Relaxed crystal structures

WSb6O12 (R-3), relaxed in r2SCAN:
{"group": "R-3", "cell": {"a": 10.84, "c": 9.273}, "sites": [["Sb", "18f", 0.046, 0.2121, 0.6741], ["W", "3a", 0, 0, 0], ["O", "18f", 0.0415, 0.1611, 0.8813], ["O", "18f", 0.038, 0.1754, 0.3726]]}

Bi6PoO12 (R-3), relaxed in r2SCAN:
{"group": "R-3", "cell": {"a": 10.565, "c": 9.472}, "sites": [["Bi", "18f", 0.0453, 0.236, 0.6543], ["Po", "3a", 0, 0, 0], ["O", "18f", 0.0421, 0.1798, 0.8805], ["O", "18f", 0.0377, 0.1985, 0.3888]]}

Bi6TeO12 (P-1), relaxed in r2SCAN:
{"group": "P-1", "cell": {"a": 5.798, "b": 6.77, "c": 8.428, "alpha": 96.52, "beta": 86.14, "gamma": 111.53}, "sites": [["Te", "1a", 0, 0, 0], ["Bi", "2i", 0.7418, 0.529, 0.1477], ["Bi", "2i", 0.4753, 0.9303, 0.2872], ["Bi", "2i", 0.0965, 0.2977, 0.4006], ["O", "2i", 0.884, 0.1687, 0.1632], ["O", "2i", 0.0498, 0.8383, 0.1641], ["O", "2i", 0.3304, 0.2093, 0.0146], ["O", "2i", 0.4906, 0.6247, 0.3026], ["O", "2i", -0.0933, 0.508, 0.3668], ["O", "2i", 0.2521, -0.0701, 0.5164]]}

Bi6TeO12 (C2/m), relaxed in r2SCAN:
{"group": "C2/m", "cell": {"a": 16.801, "b": 5.54, "c": 8.573, "beta": 115.22}, "sites": [["Te", "2a", 0, 0, 0], ["Bi", "4i", 0.2013, 0, 0.3263], ["Bi", "4i", 0.8959, 0, 0.3591], ["Bi", "4i", 0.5531, 0, 0.2993], ["O", "4i", 0.9661, 0, 0.1848], ["O", "8j", 0.089, 0.241, 0.1227], ["O", "4h", 0, 0.2439, 0.5], ["O", "8j", 0.1598, 0.2504, 0.4723]]}
